Relaxed structures from a DFT study of interstitial C at the Si core of the basal 90° Shockley partial in SiC (P63mc)

They can include metastable forms and reference structures, such as a clean host or a free molecule. Learned potentials proposed many of the starting structures, and made any amorphous part.

The defect in the dipole's cell (C449Si448), relaxed in r2SCAN:
897
Lattice="19.5527 -20.1928 -1.5565 17.7566 20.1928 1.5522 0 0 12.3107" pbc="T T T"
Si 8.978 -2.386 -0.183
C 8.894 -5.503 -0.064
C 17.564 -17.971 -0.016
Si 19.36 -17.346 -0.009
C 19.447 -15.452 -0.012
Si 15.931 -14.802 -0.014
Si 21.238 -14.825 -0.011
C 15.966 -12.911 -0.013
C 21.281 -12.922 -0.012
Si 14.202 -12.283 -0.018
Si 19.51 -12.289 -0.012
Si 24.853 -12.31 -0.018
C 14.204 -10.408 -0.016
C 19.523 -10.396 -0.01
C 24.868 -10.398 -0.013
Si 12.431 -9.792 -0.021
Si 17.744 -9.768 -0.012
Si 23.088 -9.752 -0.009
Si 28.436 -9.767 -0.017
C 12.415 -7.918 -0.022
C 17.726 -7.874 -0.008
C 23.085 -7.84 -0.004
C 28.45 -7.841 -0.014
Si 8.887 -7.351 -0.039
Si 14.176 -7.285 -0.013
Si 19.496 -7.24 -0.005
Si 24.871 -7.193 -0.005
Si 30.247 -7.229 -0.01
C 14.136 -5.407 -0.005
C 19.445 -5.349 0.002
C 24.853 -5.28 0.002
C 30.284 -5.329 -0.007
Si 10.649 -4.887 -0.018
Si 5.413 -4.81 -0.021
Si 15.881 -4.749 0.001
Si 21.211 -4.702 0.004
Si 32.097 -4.712 -0.006
Si 26.658 -4.617 0.002
C 10.657 -3.057 -0.005
C 5.495 -2.925 -0.017
C 15.78 -2.858 0.013
C 21.09 -2.808 0.012
C 32.195 -2.81 -0.005
C 26.642 -2.69 0.01
Si 13.994 -2.256 0.011
Si 3.794 -2.237 0.013
Si 19.269 -2.196 0.014
Si 30.412 -2.161 -0.024
Si 24.719 -2.092 0.018
C 13.788 -0.368 0.037
C 19.039 -0.312 0.027
C 35.991 -0.307 0.005
Si 17.234 0.311 0.029
Si 22.496 0.371 0.035
C 4.058 -0.345 0.075
C 24.29 -0.215 0.059
Si 5.934 0.243 0.126
Si 11.993 0.227 0.077
Si 27.198 0.591 0.317
Si 9.408 0.203 1.205
C 8.076 -3.027 1.364
C 8.966 2.094 1.416
C 20.227 -17.981 1.532
Si 22.036 -17.363 1.537
C 22.116 -15.466 1.53
C 16.8 -15.437 1.524
Si 23.917 -14.851 1.523
Si 18.58 -14.811 1.526
C 13.32 -12.892 1.522
C 18.621 -12.914 1.527
C 23.952 -12.939 1.523
Si 16.855 -12.284 1.524
Si 22.178 -12.295 1.526
C 11.55 -10.409 1.518
C 16.861 -10.4 1.525
C 22.193 -10.393 1.529
C 27.542 -10.413 1.523
Si 9.774 -9.804 1.513
Si 15.086 -9.779 1.523
Si 20.412 -9.761 1.53
Si 25.763 -9.756 1.527
C 9.768 -7.94 1.506
C 15.067 -7.895 1.525
C 20.398 -7.859 1.534
C 25.769 -7.834 1.533
Si 11.534 -7.325 1.523
Si 16.83 -7.258 1.531
Si 22.176 -7.221 1.535
Si 27.559 -7.198 1.529
C 6.261 -5.453 1.515
C 11.514 -5.464 1.53
C 16.78 -5.372 1.538
C 22.132 -5.323 1.541
C 27.573 -5.286 1.533
Si 8.034 -4.875 1.457
Si 13.247 -4.788 1.533
Si 18.535 -4.725 1.543
Si 23.91 -4.666 1.536
Si 29.4 -4.68 1.535
C 2.893 -2.87 1.543
C 13.172 -2.898 1.548
C 23.799 -2.767 1.536
C 29.475 -2.781 1.539
Si 6.377 -2.357 1.528
Si 11.4 -2.312 1.53
Si 21.952 -2.168 1.548
Si 33.12 -2.185 1.539
Si 27.68 -2.142 1.515
C 33.32 -0.288 1.535
Si 35.14 0.331 1.541
Si 29.94 0.383 1.533
C 30.073 2.272 1.529
C 24.878 2.433 1.548
Si 5.179 2.796 1.546
Si 10.751 2.755 1.52
Si 31.848 2.884 1.532
Si 26.622 3.06 1.535
C 5.246 4.697 1.537
C 10.686 4.657 1.535
C 16.065 4.711 1.549
C 21.387 4.76 1.547
C 31.911 4.77 1.534
C 26.647 4.888 1.531
Si 7.054 5.306 1.511
Si 12.468 5.312 1.544
Si 17.834 5.356 1.548
Si 23.134 5.424 1.542
Si 28.421 5.458 1.528
C 7.077 7.228 1.528
C 12.444 7.221 1.544
C 17.797 7.251 1.545
C 23.113 7.298 1.538
C 28.425 7.321 1.531
Si 10.655 7.849 1.54
Si 16.012 7.868 1.546
Si 21.336 7.896 1.541
Si 26.649 7.921 1.526
C 10.661 9.764 1.544
C 16.009 9.762 1.546
C 21.328 9.772 1.54
C 26.645 9.78 1.527
Si 14.231 10.396 1.546
Si 19.557 10.399 1.543
Si 24.868 10.388 1.533
C 14.256 12.302 1.549
C 19.575 12.289 1.545
C 24.869 12.254 1.532
Si 16.044 12.926 1.549
Si 21.349 12.902 1.541
C 21.394 14.783 1.543
C 18.42 -2.831 1.554
Si 16.616 -2.217 1.556
C 11.157 -0.423 1.598
C 1.345 -0.318 1.552
C 16.394 -0.332 1.578
C 21.677 -0.285 1.568
C 28.211 -0.277 1.556
Si 3.152 0.302 1.569
Si 14.571 0.283 1.595
Si 19.884 0.332 1.563
Si 25.025 0.587 1.586
C 3.35 2.194 1.552
C 14.38 2.175 1.559
C 19.714 2.225 1.555
Si 16.151 2.82 1.556
Si 21.452 2.877 1.553
C 16.102 14.821 1.552
Si 17.896 15.449 1.551
C 18.007 17.346 1.559
Si 16.255 17.989 1.557
C 6.747 -0.522 1.762
C 8.28 -0.527 2.475
Si 8.812 -2.357 2.908
Si 27.262 0.558 2.864
Si 8.886 -7.337 3.042
C 8.883 -5.478 3.019
Si 26.631 -4.636 3.048
C 26.576 -2.704 3.008
C 27.491 2.378 3.045
Si 7.94 2.718 2.975
C 7.952 4.64 3.029
C 17.575 -17.967 3.064
Si 19.365 -17.342 3.069
C 19.449 -15.449 3.067
Si 15.948 -14.783 3.063
Si 21.238 -14.822 3.067
C 15.976 -12.899 3.064
C 21.281 -12.92 3.066
Si 14.208 -12.279 3.061
Si 19.51 -12.288 3.066
Si 24.854 -12.312 3.06
C 14.208 -10.406 3.061
C 19.522 -10.396 3.068
C 24.869 -10.4 3.066
Si 12.434 -9.795 3.058
Si 17.744 -9.768 3.067
Si 23.087 -9.756 3.069
Si 28.436 -9.767 3.065
C 12.422 -7.927 3.057
C 17.725 -7.874 3.07
C 23.082 -7.844 3.073
C 28.45 -7.841 3.071
Si 14.178 -7.285 3.063
Si 19.496 -7.24 3.073
Si 24.864 -7.199 3.072
Si 30.243 -7.217 3.078
C 14.139 -5.408 3.068
C 19.445 -5.349 3.08
C 24.838 -5.287 3.075
C 30.274 -5.3 3.09
Si 5.413 -4.816 3.065
Si 10.623 -4.832 3.051
Si 15.88 -4.748 3.078
Si 21.212 -4.703 3.083
Si 32.093 -4.701 3.078
C 5.5 -2.939 3.074
C 10.579 -2.937 3.06
C 15.775 -2.855 3.09
C 21.098 -2.807 3.094
C 32.178 -2.797 3.087
Si 3.788 -2.247 3.082
Si 13.984 -2.25 3.094
Si 19.276 -2.197 3.094
Si 24.668 -2.117 3.06
Si 30.397 -2.118 3.092
C 13.7 -0.368 3.15
C 3.973 -0.349 3.113
C 19.062 -0.312 3.107
C 36.008 -0.306 3.076
C 24.298 -0.234 3.107
C 30.69 -0.226 3.116
Si 5.766 0.241 3.149
Si 0.506 0.32 3.094
Si 17.253 0.311 3.107
Si 22.506 0.365 3.101
Si 32.513 0.362 3.092
C 6.066 2.131 3.07
C 11.661 2.117 3.092
C 17.068 2.204 3.095
C 22.335 2.257 3.096
C 32.699 2.251 3.072
Si 13.451 2.78 3.097
Si 18.82 2.845 3.094
Si 34.478 2.864 3.075
Si 24.042 2.959 3.104
Si 29.269 2.956 3.061
C 13.375 4.678 3.086
C 18.737 4.732 3.087
C 24.015 4.824 3.091
C 29.284 4.823 3.064
Si 9.757 5.276 3.068
Si 15.155 5.333 3.088
Si 20.494 5.38 3.086
Si 31.06 5.423 3.073
Si 25.765 5.473 3.072
C 9.758 7.203 3.078
C 15.122 7.235 3.085
C 20.46 7.268 3.081
C 25.762 7.331 3.069
Si 7.978 7.86 3.071
Si 13.333 7.855 3.085
Si 18.68 7.88 3.083
Si 23.987 7.917 3.076
Si 29.309 7.921 3.07
C 13.336 9.759 3.085
C 18.673 9.766 3.082
C 23.982 9.78 3.074
Si 11.557 10.408 3.085
Si 16.899 10.398 3.084
Si 22.21 10.397 3.078
C 11.578 12.326 3.092
C 16.923 12.295 3.086
C 22.219 12.276 3.079
Si 13.373 12.941 3.089
Si 18.702 12.919 3.085
Si 23.993 12.872 3.071
C 13.423 14.841 3.094
C 18.759 14.808 3.088
Si 20.543 15.429 3.085
Si 15.229 15.462 3.092
C 15.334 17.363 3.098
Si 18.915 17.978 3.097
Si 11.821 0.218 3.193
Si 8.341 0.213 4.297
C 8.061 -3.006 4.498
C 26.852 -0.242 4.471
C 8.794 2.08 4.506
C 20.225 -17.979 4.61
Si 22.033 -17.359 4.613
C 22.115 -15.464 4.605
C 16.804 -15.435 4.603
Si 18.582 -14.81 4.607
Si 23.916 -14.849 4.599
C 13.324 -12.884 4.6
C 18.622 -12.913 4.606
C 23.952 -12.938 4.599
Si 16.856 -12.283 4.605
Si 22.178 -12.295 4.605
C 11.55 -10.411 4.596
C 16.861 -10.399 4.606
C 22.193 -10.394 4.608
C 27.541 -10.413 4.601
Si 9.775 -9.805 4.59
Si 15.086 -9.778 4.603
Si 20.412 -9.76 4.608
Si 25.763 -9.754 4.605
C 9.769 -7.943 4.58
C 15.066 -7.893 4.604
C 20.399 -7.858 4.612
C 25.766 -7.83 4.611
Si 11.532 -7.323 4.587
Si 16.829 -7.258 4.61
Si 22.177 -7.22 4.613
Si 27.552 -7.184 4.607
C 6.261 -5.459 4.597
C 11.512 -5.459 4.583
C 16.779 -5.372 4.616
C 22.136 -5.32 4.62
C 27.545 -5.251 4.607
Si 8.025 -4.866 4.556
Si 13.254 -4.8 4.607
Si 18.535 -4.726 4.62
Si 23.916 -4.663 4.621
Si 29.35 -4.614 4.613
C 2.896 -2.864 4.623
C 13.187 -2.92 4.621
C 18.42 -2.834 4.629
C 23.826 -2.752 4.632
C 29.348 -2.631 4.615
Si 11.419 -2.365 4.631
Si 6.38 -2.298 4.611
Si 16.617 -2.219 4.629
Si 21.965 -2.17 4.635
Si 33.142 -2.182 4.613
Si 27.389 -2.083 4.576
C 1.358 -0.317 4.645
C 16.406 -0.333 4.639
C 33.383 -0.289 4.606
Si 19.904 0.331 4.648
Si 35.17 0.333 4.614
C 3.364 2.189 4.637
C 14.396 2.178 4.631
C 19.717 2.222 4.635
C 24.946 2.303 4.619
C 30.145 2.397 4.603
Si 10.682 2.682 4.604
Si 5.199 2.782 4.63
Si 16.158 2.823 4.631
Si 21.455 2.871 4.635
Si 31.897 2.937 4.609
Si 26.65 3.003 4.593
C 10.653 4.616 4.614
C 5.253 4.687 4.617
C 16.069 4.712 4.626
C 21.386 4.757 4.625
C 31.939 4.808 4.612
C 26.651 4.854 4.596
Si 7.061 5.293 4.59
Si 12.45 5.292 4.621
Si 17.836 5.358 4.625
Si 23.13 5.428 4.623
Si 28.42 5.455 4.604
C 7.079 7.22 4.606
C 12.435 7.21 4.621
C 17.798 7.252 4.622
C 23.11 7.3 4.616
C 28.422 7.321 4.607
Si 10.652 7.848 4.618
Si 16.013 7.868 4.623
Si 21.335 7.897 4.619
Si 26.649 7.926 4.607
C 10.66 9.764 4.622
C 16.009 9.762 4.623
C 21.327 9.773 4.618
C 26.645 9.783 4.605
Si 14.233 10.398 4.623
Si 19.557 10.399 4.621
Si 24.869 10.393 4.611
C 14.259 12.303 4.625
C 19.574 12.288 4.623
C 24.87 12.261 4.609
Si 16.046 12.926 4.625
Si 21.349 12.901 4.62
C 16.104 14.821 4.628
C 21.393 14.781 4.622
Si 17.898 15.45 4.628
C 18.012 17.347 4.635
Si 16.262 17.991 4.634
C 6.595 -0.402 4.691
C 21.725 -0.286 4.66
Si 3.179 0.298 4.67
Si 14.596 0.285 4.65
Si 25.105 0.408 4.661
Si 29.995 0.542 4.704
C 11.027 -0.536 4.841
C 9.485 -0.555 5.516
Si 27.895 0.584 5.744
Si 8.978 -2.386 5.973
C 17.573 -17.97 6.148
C 19.45 -15.451 6.147
Si 15.934 -14.8 6.141
Si 21.239 -14.824 6.147
C 15.968 -12.909 6.141
C 21.282 -12.921 6.145
Si 14.204 -12.279 6.141
Si 19.511 -12.289 6.146
Si 24.853 -12.309 6.138
C 14.205 -10.405 6.141
C 19.523 -10.396 6.147
C 24.868 -10.397 6.144
Si 12.431 -9.792 6.136
Si 17.744 -9.768 6.146
Si 23.087 -9.754 6.147
Si 28.435 -9.763 6.14
C 12.415 -7.918 6.134
C 17.726 -7.874 6.149
C 28.448 -7.832 6.144
Si 8.887 -7.351 6.117
Si 14.176 -7.285 6.144
Si 30.243 -7.213 6.139
C 8.894 -5.503 6.092
C 30.274 -5.296 6.136
Si 10.649 -4.887 6.138
Si 5.413 -4.81 6.135
Si 32.099 -4.705 6.145
C 5.494 -2.925 6.138
C 32.196 -2.809 6.141
Si 30.426 -2.116 6.146
C 11.688 2.118 6.147
C 32.711 2.252 6.15
C 27.525 2.386 6.09
Si 7.951 2.722 6.094
Si 29.279 3.002 6.136
C 7.955 4.643 6.128
C 24.024 4.807 6.147
C 29.296 4.853 6.148
Si 9.757 5.279 6.148
Si 31.068 5.435 6.15
Si 25.772 5.461 6.138
C 25.764 7.323 6.143
Si 7.977 7.86 6.149
Si 29.31 7.92 6.149
Si 19.365 -17.344 6.151
C 23.082 -7.842 6.152
Si 19.496 -7.24 6.152
Si 24.865 -7.195 6.152
C 14.136 -5.408 6.15
C 19.445 -5.35 6.158
C 24.841 -5.283 6.16
Si 15.881 -4.75 6.156
Si 21.211 -4.704 6.161
Si 26.633 -4.621 6.16
C 10.657 -3.057 6.15
C 15.78 -2.859 6.168
C 21.094 -2.81 6.169
C 26.582 -2.69 6.166
Si 13.994 -2.256 6.167
Si 3.794 -2.237 6.168
Si 19.272 -2.199 6.169
Si 24.696 -2.113 6.198
C 13.787 -0.369 6.192
C 4.056 -0.345 6.229
C 19.05 -0.314 6.178
C 36.006 -0.305 6.16
C 30.842 -0.249 6.155
Si 11.992 0.227 6.232
Si 0.497 0.321 6.173
Si 17.239 0.31 6.182
Si 22.565 0.366 6.206
Si 32.584 0.355 6.155
C 6.097 2.14 6.186
C 17.064 2.203 6.173
C 22.35 2.253 6.169
Si 13.463 2.792 6.16
Si 18.818 2.844 6.171
Si 24.064 2.933 6.158
Si 34.485 2.868 6.158
C 13.38 4.685 6.161
C 18.735 4.731 6.165
Si 15.157 5.336 6.162
Si 20.492 5.379 6.162
C 9.758 7.206 6.155
C 15.123 7.237 6.161
C 20.459 7.267 6.158
Si 13.334 7.855 6.159
Si 18.68 7.88 6.161
Si 23.99 7.916 6.151
C 13.336 9.759 6.16
C 18.673 9.766 6.16
C 23.983 9.779 6.15
Si 11.558 10.407 6.161
Si 16.9 10.397 6.162
Si 22.211 10.396 6.156
C 11.581 12.323 6.165
C 16.924 12.295 6.163
C 22.219 12.274 6.157
Si 13.376 12.94 6.164
Si 18.703 12.919 6.162
Si 23.994 12.869 6.151
C 13.429 14.839 6.166
C 18.76 14.809 6.165
Si 20.544 15.432 6.164
Si 15.234 15.46 6.168
C 15.347 17.358 6.171
Si 18.918 17.979 6.177
C 24.421 -0.228 6.257
Si 5.933 0.244 6.281
C 28.205 -0.236 7.369
Si 9.407 0.203 7.361
C 8.075 -3.027 7.52
Si 8.033 -4.876 7.612
Si 27.686 -2.075 7.624
Si 29.964 0.378 7.646
C 8.966 2.094 7.572
Si 26.651 3.006 7.642
C 20.228 -17.982 7.692
Si 22.036 -17.363 7.695
C 22.116 -15.467 7.687
C 16.793 -15.443 7.681
Si 23.917 -14.851 7.68
Si 18.575 -14.814 7.684
C 13.319 -12.897 7.676
C 18.619 -12.917 7.683
C 23.952 -12.939 7.679
Si 16.852 -12.289 7.682
Si 22.178 -12.294 7.683
C 11.55 -10.413 7.675
C 16.86 -10.403 7.683
C 22.194 -10.392 7.686
C 27.541 -10.411 7.678
Si 9.775 -9.806 7.669
Si 15.086 -9.78 7.681
Si 20.412 -9.761 7.687
Si 25.764 -9.752 7.683
C 9.768 -7.942 7.662
C 15.068 -7.896 7.682
C 20.399 -7.859 7.69
C 25.769 -7.828 7.689
Si 11.534 -7.326 7.679
Si 16.83 -7.258 7.688
Si 22.177 -7.22 7.692
Si 27.556 -7.183 7.688
C 6.261 -5.454 7.671
C 11.514 -5.465 7.686
C 16.78 -5.372 7.694
C 22.133 -5.323 7.699
C 27.566 -5.258 7.689
Si 13.247 -4.789 7.689
Si 18.535 -4.726 7.699
Si 23.91 -4.663 7.702
Si 29.398 -4.664 7.691
C 2.894 -2.87 7.699
C 13.172 -2.898 7.704
C 18.42 -2.832 7.708
C 23.8 -2.766 7.713
C 29.472 -2.767 7.686
Si 6.376 -2.357 7.684
Si 11.4 -2.312 7.686
Si 16.616 -2.218 7.71
Si 21.955 -2.17 7.711
Si 33.136 -2.186 7.691
C 1.346 -0.318 7.711
C 16.394 -0.332 7.729
C 21.696 -0.288 7.715
C 33.38 -0.291 7.707
Si 3.152 0.302 7.726
Si 14.571 0.283 7.749
Si 19.895 0.331 7.71
Si 35.17 0.33 7.707
C 3.35 2.194 7.709
C 14.38 2.175 7.713
C 19.718 2.223 7.707
C 30.078 2.282 7.665
C 24.915 2.378 7.703
Si 5.179 2.796 7.702
Si 10.751 2.755 7.675
Si 16.15 2.82 7.71
Si 21.458 2.873 7.706
Si 31.852 2.887 7.683
C 5.246 4.697 7.693
C 10.686 4.657 7.69
C 16.065 4.711 7.703
C 21.389 4.757 7.698
C 31.916 4.774 7.687
C 26.657 4.857 7.662
Si 7.054 5.306 7.667
Si 12.467 5.312 7.699
Si 17.833 5.356 7.703
Si 23.138 5.418 7.69
Si 28.421 5.459 7.684
C 7.076 7.228 7.684
C 12.443 7.222 7.699
C 17.796 7.251 7.7
C 23.114 7.294 7.688
C 28.423 7.323 7.688
Si 10.654 7.849 7.695
Si 16.012 7.868 7.701
Si 21.338 7.894 7.695
Si 26.649 7.919 7.685
C 10.659 9.766 7.698
C 16.009 9.762 7.701
C 21.329 9.77 7.695
C 26.644 9.779 7.683
Si 14.232 10.397 7.7
Si 19.558 10.399 7.699
Si 24.869 10.388 7.689
C 14.258 12.302 7.702
C 19.575 12.288 7.7
C 24.869 12.254 7.687
Si 16.046 12.925 7.703
Si 21.35 12.901 7.697
C 16.105 14.819 7.705
C 21.394 14.783 7.699
Si 17.898 15.448 7.706
C 18.012 17.345 7.713
Si 16.263 17.99 7.711
C 11.157 -0.423 7.753
C 6.747 -0.522 7.917
Si 25.131 0.526 7.868
C 8.279 -0.527 8.631
Si 27.343 0.541 8.793
Si 8.812 -2.357 9.064
Si 7.94 2.718 9.13
C 17.561 -17.972 9.22
Si 19.356 -17.346 9.225
C 19.444 -15.452 9.222
Si 15.927 -14.804 9.218
Si 21.235 -14.824 9.223
C 15.966 -12.914 9.219
C 21.279 -12.921 9.222
Si 14.202 -12.286 9.216
Si 19.508 -12.29 9.222
Si 24.855 -12.311 9.215
C 14.206 -10.411 9.218
C 19.522 -10.397 9.224
C 24.87 -10.398 9.221
Si 12.433 -9.798 9.213
Si 17.744 -9.769 9.223
Si 23.09 -9.751 9.225
Si 28.436 -9.764 9.218
C 12.422 -7.929 9.212
C 17.726 -7.875 9.226
C 23.087 -7.837 9.229
C 28.45 -7.838 9.223
Si 8.886 -7.339 9.197
Si 14.178 -7.286 9.219
Si 19.497 -7.24 9.23
Si 24.872 -7.186 9.229
Si 30.247 -7.224 9.225
C 8.883 -5.479 9.175
C 14.139 -5.409 9.223
C 19.446 -5.349 9.236
C 24.853 -5.268 9.234
C 30.283 -5.322 9.229
Si 5.413 -4.816 9.22
Si 10.623 -4.832 9.206
Si 15.88 -4.748 9.233
Si 21.213 -4.702 9.24
Si 32.098 -4.71 9.227
Si 26.649 -4.582 9.219
C 5.5 -2.939 9.23
C 10.579 -2.937 9.216
C 15.775 -2.855 9.244
C 32.196 -2.81 9.228
C 26.612 -2.612 9.176
Si 3.788 -2.247 9.238
Si 13.984 -2.249 9.248
Si 19.275 -2.196 9.248
Si 30.41 -2.155 9.243
Si 24.686 -2.09 9.244
C 30.704 -0.262 9.22
C 36.015 -0.308 9.246
Si 32.507 0.345 9.229
C 6.066 2.131 9.226
C 11.661 2.117 9.247
C 17.067 2.204 9.247
C 32.678 2.239 9.228
C 22.332 2.258 9.246
C 27.486 2.374 9.161
Si 18.819 2.845 9.245
Si 29.241 2.942 9.202
Si 34.464 2.859 9.234
Si 24.046 2.957 9.243
C 7.952 4.64 9.184
C 13.375 4.678 9.241
C 18.737 4.732 9.24
C 24.017 4.82 9.232
C 29.285 4.814 9.216
Si 9.757 5.276 9.224
Si 15.155 5.333 9.243
Si 20.494 5.38 9.237
Si 25.778 5.44 9.219
Si 31.053 5.415 9.225
C 9.757 7.204 9.233
C 15.122 7.235 9.24
C 20.46 7.267 9.234
C 25.768 7.309 9.223
Si 7.977 7.861 9.226
Si 13.333 7.855 9.24
Si 18.681 7.88 9.237
Si 23.992 7.908 9.227
Si 29.308 7.915 9.227
C 13.335 9.76 9.24
C 18.673 9.766 9.237
C 23.985 9.774 9.228
Si 11.557 10.41 9.236
Si 16.9 10.397 9.239
Si 22.212 10.394 9.233
C 11.578 12.328 9.236
C 16.923 12.295 9.241
C 22.22 12.273 9.235
Si 13.374 12.941 9.24
Si 18.703 12.918 9.24
Si 23.993 12.871 9.227
C 13.426 14.838 9.242
C 18.759 14.807 9.243
Si 20.543 15.428 9.241
Si 15.233 15.46 9.244
C 15.345 17.357 9.248
C 21.096 -2.807 9.25
C 13.7 -0.368 9.304
C 3.973 -0.349 9.27
C 19.056 -0.311 9.252
C 24.246 -0.237 9.297
Si 5.766 0.24 9.305
Si 11.822 0.218 9.348
Si 0.508 0.318 9.257
Si 17.25 0.311 9.256
Si 22.489 0.364 9.267
Si 13.451 2.78 9.252
Si 18.916 17.978 9.253
C 28.069 -0.205 10.332
Si 8.341 0.213 10.452
Si 9.775 -9.808 10.743
C 9.769 -7.945 10.734
Si 11.532 -7.323 10.742
C 11.512 -5.459 10.738
Si 8.025 -4.867 10.711
C 8.062 -3.006 10.653
Si 27.551 -1.99 10.724
Si 29.817 0.416 10.712
C 8.795 2.08 10.662
Si 26.64 2.936 10.739
Si 7.061 5.293 10.746
C 20.221 -17.981 10.764
Si 22.031 -17.361 10.768
C 22.114 -15.465 10.76
C 16.791 -15.444 10.758
Si 18.574 -14.815 10.76
Si 23.916 -14.85 10.754
C 13.318 -12.9 10.755
C 18.618 -12.917 10.761
C 23.952 -12.938 10.754
Si 16.851 -12.289 10.759
Si 22.177 -12.294 10.759
C 11.55 -10.415 10.75
C 16.859 -10.404 10.76
C 22.194 -10.392 10.762
C 27.541 -10.414 10.754
Si 15.085 -9.78 10.757
Si 20.413 -9.759 10.763
Si 25.764 -9.753 10.76
C 15.066 -7.895 10.759
C 20.401 -7.857 10.767
C 25.769 -7.829 10.765
Si 16.829 -7.258 10.764
Si 22.18 -7.216 10.769
Si 27.554 -7.18 10.76
C 6.261 -5.46 10.752
C 16.779 -5.372 10.771
C 22.14 -5.317 10.776
C 27.562 -5.252 10.76
Si 13.254 -4.799 10.763
Si 18.534 -4.725 10.775
Si 23.923 -4.655 10.779
Si 29.386 -4.653 10.77
C 2.895 -2.865 10.779
C 13.187 -2.919 10.776
C 18.418 -2.832 10.784
C 23.829 -2.752 10.791
C 29.435 -2.761 10.772
Si 11.42 -2.365 10.786
Si 6.38 -2.298 10.766
Si 16.617 -2.217 10.784
Si 21.962 -2.163 10.79
Si 33.133 -2.191 10.767
C 6.596 -0.402 10.846
C 1.36 -0.319 10.805
C 16.406 -0.332 10.792
C 21.673 -0.285 10.808
C 33.347 -0.296 10.767
Si 3.179 0.297 10.828
Si 14.596 0.285 10.804
Si 19.88 0.331 10.799
Si 35.148 0.328 10.774
Si 25.048 0.467 10.809
C 3.364 2.188 10.793
C 14.396 2.178 10.786
C 19.709 2.224 10.787
C 24.896 2.345 10.777
C 30.047 2.294 10.755
Si 10.682 2.682 10.759
Si 5.199 2.782 10.786
Si 16.158 2.823 10.785
Si 21.448 2.876 10.782
Si 31.829 2.885 10.763
C 10.653 4.616 10.769
C 5.253 4.687 10.773
C 16.07 4.712 10.78
C 21.385 4.76 10.776
C 26.656 4.813 10.756
C 31.908 4.77 10.766
Si 12.451 5.292 10.776
Si 17.836 5.358 10.779
Si 23.13 5.431 10.767
Si 28.417 5.432 10.759
C 7.079 7.22 10.761
C 12.436 7.211 10.776
C 17.799 7.252 10.777
C 23.11 7.301 10.766
C 28.422 7.305 10.764
Si 10.652 7.85 10.772
Si 16.013 7.868 10.778
Si 21.335 7.897 10.772
Si 26.651 7.916 10.759
C 10.66 9.766 10.774
C 16.009 9.762 10.778
C 21.327 9.772 10.773
C 26.645 9.775 10.759
Si 14.232 10.398 10.778
Si 19.557 10.399 10.776
Si 24.87 10.388 10.765
C 14.258 12.303 10.779
C 19.574 12.288 10.778
C 24.87 12.257 10.764
Si 16.045 12.926 10.78
Si 21.349 12.9 10.775
C 16.104 14.82 10.783
C 21.393 14.78 10.777
Si 17.898 15.449 10.783
C 18.013 17.346 10.791
Si 16.263 17.989 10.79
C 11.028 -0.536 10.997
C 26.713 -0.173 11.101
C 9.486 -0.555 11.672
Si 7.951 2.722 12.249
C 30.67 -0.26 12.267
Si 0.489 0.32 12.329
Si 32.486 0.346 12.288
C 6.097 2.14 12.342
C 11.688 2.119 12.303
C 17.062 2.204 12.329
C 32.673 2.237 12.3
C 22.326 2.262 12.323
C 27.476 2.385 12.338
Si 13.464 2.792 12.316
Si 18.816 2.845 12.326
Si 29.245 2.939 12.308
Si 34.461 2.857 12.308
Si 24.031 2.971 12.302
C 7.956 4.643 12.284
C 13.381 4.685 12.316
C 18.736 4.732 12.32
C 24.013 4.831 12.304
C 29.281 4.81 12.305
Si 9.758 5.28 12.303
Si 15.158 5.336 12.317
Si 20.493 5.38 12.317
Si 31.052 5.412 12.304
Si 25.771 5.454 12.287
C 9.758 7.206 12.31
C 15.124 7.236 12.316
C 20.46 7.268 12.313
C 25.766 7.318 12.296
Si 7.978 7.86 12.303
Si 13.335 7.854 12.314
Si 18.68 7.88 12.316
Si 23.99 7.912 12.305
Si 29.308 7.914 12.301
C 13.337 9.757 12.315
C 18.672 9.766 12.316
C 23.984 9.776 12.305
Si 11.559 10.404 12.315
Si 16.899 10.398 12.317
Si 22.211 10.395 12.311
C 11.582 12.317 12.318
C 16.922 12.296 12.319
C 22.22 12.273 12.312
Si 13.375 12.938 12.319
Si 18.702 12.919 12.318
Si 23.994 12.868 12.305
C 13.428 14.836 12.322
C 18.758 14.809 12.322
Si 20.543 15.431 12.32
Si 15.232 15.459 12.323
C 15.343 17.358 12.326
Si 18.917 17.979 12.334
